Relaxed structures: Cu2ZnGeS4

In Cu2ZnGeS4, one Zn atom in 4 was replaced by Ag or Au. All runs used one cell of 32 atoms, in which the atoms and the lattice relaxed.

Cu2ZnGeS4 (I-4), relaxed in r2SCAN+SOC:
{"group": "I-4", "cell": {"a": 5.309, "c": 10.52}, "sites": [["Cu", "2a", 0, 0, 0], ["Cu", "2d", 0, 0.5, 0.75], ["Ge", "2c", 0, 0.5, 0.25], ["S", "8g", 0.2422, 0.2502, 0.1271], ["Zn", "2b", 0, 0, 0.5]]}

Ag substituting for Zn in Cu2ZnGeS4 (I-4), 1 in 4, relaxed in r2SCAN:
{"group": "I-4", "cell": {"a": 7.501, "c": 21.317}, "sites": [["Ag", "2a", 0, 0, 0], ["Cu", "4e", 0, 0, 0.2467], ["Cu", "4f", 0, 0.5, 0.0009], ["Cu", "8g", 0.248, 0.7517, 0.3732], ["Ge", "8g", 0.2446, 0.2506, 0.3744], ["S", "8g", 0.0021, 0.7343, 0.0681], ["S", "8g", 0.0026, 0.2414, 0.3109], ["S", "8g", 0.0042, 0.7465, 0.5637], ["S", "8g", 0.0056, 0.2484, 0.8145], ["Zn", "2b", 0, 0, 0.5], ["Zn", "2c", 0, 0.5, 0.25], ["Zn", "2d", 0, 0.5, 0.75]]}

Ag substituting for Zn in Cu2ZnGeS4 (I-4), 1 in 4, relaxed in PBEsol:
{"group": "I-4", "cell": {"a": 7.442, "c": 21.203}, "sites": [["Ag", "2a", 0, 0, 0], ["Cu", "4e", 0, 0, 0.2469], ["Cu", "4f", 0, 0.5, 0.0005], ["Cu", "8g", 0.2474, 0.2474, 0.6266], ["Ge", "8g", 0.2452, 0.2512, 0.3746], ["S", "8g", 0.0001, 0.2408, 0.3107], ["S", "8g", 0.0013, 0.7453, 0.5632], ["S", "8g", 0.0016, 0.2653, 0.0671], ["S", "8g", 0.002, 0.2472, 0.8142], ["Zn", "2b", 0, 0, 0.5], ["Zn", "2c", 0, 0.5, 0.25], ["Zn", "2d", 0, 0.5, 0.75]]}

Ag substituting for Zn in Cu2ZnGeS4 (I-4), 1 in 4, relaxed in r2SCAN+SOC:
{"group": "I-4", "cell": {"a": 7.5, "c": 21.313}, "sites": [["Ag", "2a", 0, 0, 0], ["Cu", "4e", 0, 0, 0.2467], ["Cu", "4f", 0, 0.5, 0.0009], ["Cu", "8g", 0.2479, 0.7517, 0.3732], ["Ge", "8g", 0.2447, 0.2506, 0.3744], ["S", "8g", 0.0021, 0.7343, 0.0681], ["S", "8g", 0.0027, 0.2414, 0.3109], ["S", "8g", 0.0042, 0.7465, 0.5637], ["S", "8g", 0.0056, 0.2484, 0.8145], ["Zn", "2b", 0, 0, 0.5], ["Zn", "2c", 0, 0.5, 0.25], ["Zn", "2d", 0, 0.5, 0.75]]}

Au substituting for Zn in Cu2ZnGeS4 (I-4), 1 in 4, relaxed in r2SCAN:
{"group": "I-4", "cell": {"a": 7.5, "c": 21.28}, "sites": [["Au", "2a", 0, 0, 0], ["Cu", "4e", 0, 0, 0.2471], ["Cu", "4f", 0, 0.5, 0.0013], ["Cu", "8g", 0.2476, 0.7522, 0.3732], ["Ge", "8g", 0.2459, 0.2507, 0.3745], ["S", "8g", 0.0008, 0.7362, 0.0674], ["S", "8g", 0.0033, 0.242, 0.3112], ["S", "8g", 0.0045, 0.7463, 0.5635], ["S", "8g", 0.005, 0.248, 0.8144], ["Zn", "2b", 0, 0, 0.5], ["Zn", "2c", 0, 0.5, 0.25], ["Zn", "2d", 0, 0.5, 0.75]]}

Au substituting for Zn in Cu2ZnGeS4 (I-4), 1 in 4, relaxed in PBEsol:
{"group": "I-4", "cell": {"a": 7.443, "c": 21.176}, "sites": [["Au", "2a", 0, 0, 0], ["Cu", "4e", 0, 0, 0.2471], ["Cu", "4f", 0, 0.5, 0.0008], ["Cu", "8g", 0.2467, 0.2471, 0.6266], ["Ge", "8g", 0.2462, 0.2513, 0.3746], ["S", "8g", 0.0007, 0.2412, 0.3109], ["S", "8g", 0.0015, 0.2469, 0.8141], ["S", "8g", 0.0017, 0.7452, 0.5631], ["S", "8g", 0.0029, 0.2639, 0.0666], ["Zn", "2b", 0, 0, 0.5], ["Zn", "2c", 0, 0.5, 0.25], ["Zn", "2d", 0, 0.5, 0.75]]}

Au substituting for Zn in Cu2ZnGeS4 (I-4), 1 in 4, relaxed in r2SCAN+SOC:
{"group": "I-4", "cell": {"a": 7.5, "c": 21.268}, "sites": [["Au", "2a", 0, 0, 0], ["Cu", "4e", 0, 0, 0.2472], ["Cu", "4f", 0, 0.5, 0.0013], ["Cu", "8g", 0.2476, 0.7522, 0.3733], ["Ge", "8g", 0.2461, 0.2508, 0.3745], ["S", "8g", 0.0008, 0.7369, 0.0672], ["S", "8g", 0.0034, 0.2422, 0.3113], ["S", "8g", 0.0045, 0.7462, 0.5635], ["S", "8g", 0.0049, 0.2479, 0.8144], ["Zn", "2b", 0, 0, 0.5], ["Zn", "2c", 0, 0.5, 0.25], ["Zn", "2d", 0, 0.5, 0.75]]}
